Relaxed point defects in Zr3RuO (Cmcm)

Each is one defect in a periodic cell, named by the atoms that it adds and removes. Nearby atoms may have rearranged, and its site needn't be the most stable one. Unless it was free, the lattice is the bulk crystal's, which may come from another functional.

One interstitial Cl atom (ClO14Ru14Zr42), relaxed in r2SCAN with the lattice free:
71
Lattice="0.0021 -0.0077 9.0181 11.6207 5.7165 0.0043 23.2328 22.8836 0.0115" pbc="T T T"
O 18.222 17.162 0.017
O 26.535 22.885 0.043
Zr 6.724 4.124 0.482
Zr 11.53 9.902 0.489
Zr 19.883 15.64 0.531
Zr 21.605 21.268 0.515
Zr 14.723 9.696 0.565
Zr 16.547 15.627 0.569
Zr 24.901 21.329 0.579
O 6.727 6.2 1.12
Ru 4.992 2.842 2.137
Ru 9.901 8.507 2.128
Ru 13.169 8.492 2.222
Zr 13.228 12.089 2.184
Zr 21.553 17.825 2.238
Ru 31.529 25.718 2.17
Zr 11.609 6.333 2.276
Zr 16.584 12.044 2.33
Ru 14.943 14.242 2.305
Zr 18.228 17.851 2.275
Ru 23.244 19.96 2.284
Zr 26.531 23.572 2.275
Zr 8.325 6.349 2.392
Ru 18.231 14.321 2.437
Zr 6.639 4.064 3.934
Zr 14.872 9.799 3.898
Zr 11.56 9.863 3.921
Zr 16.593 15.644 3.98
Zr 19.869 15.617 3.954
Zr 24.907 21.336 3.978
Zr 33.225 26.994 3.956
O 13.251 11.402 4.441
O 16.535 11.427 4.418
O 8.338 5.685 4.5
O 21.541 17.142 4.477
O 18.232 17.162 4.532
O 23.22 22.857 4.518
O 26.537 22.885 4.525
Zr 1.651 1.558 5.049
Zr 14.884 12.952 4.979
Zr 18.24 12.962 5.014
Zr 23.201 18.664 4.982
Zr 9.978 7.275 5.062
Zr 19.891 18.71 5.05
Zr 28.199 24.468 5.076
Zr 16.577 10.598 6.479
Ru 16.572 14.344 6.642
Ru 24.817 20.066 6.596
Zr 8.317 5.005 6.662
Zr 13.219 10.739 6.696
Ru 19.928 14.331 6.732
Zr 21.553 16.476 6.717
Zr 23.248 22.202 6.728
Ru 3.251 2.844 6.812
Ru 11.611 8.592 6.788
Zr 18.227 16.481 6.775
Ru 21.58 20.025 6.752
Zr 26.539 22.194 6.8
Ru 29.883 25.751 6.856
Zr 14.738 13.238 8.339
Zr 18.295 13.122 8.37
Zr 23.178 18.679 8.428
Zr 1.628 1.457 8.461
Zr 9.961 7.269 8.483
Zr 19.901 18.651 8.471
Zr 28.191 24.383 8.504
O 8.613 5.568 8.706
Cl 16.308 11.404 8.796
O 13.267 11.414 8.933
O 11.553 5.68 8.99
O 21.555 17.142 8.994
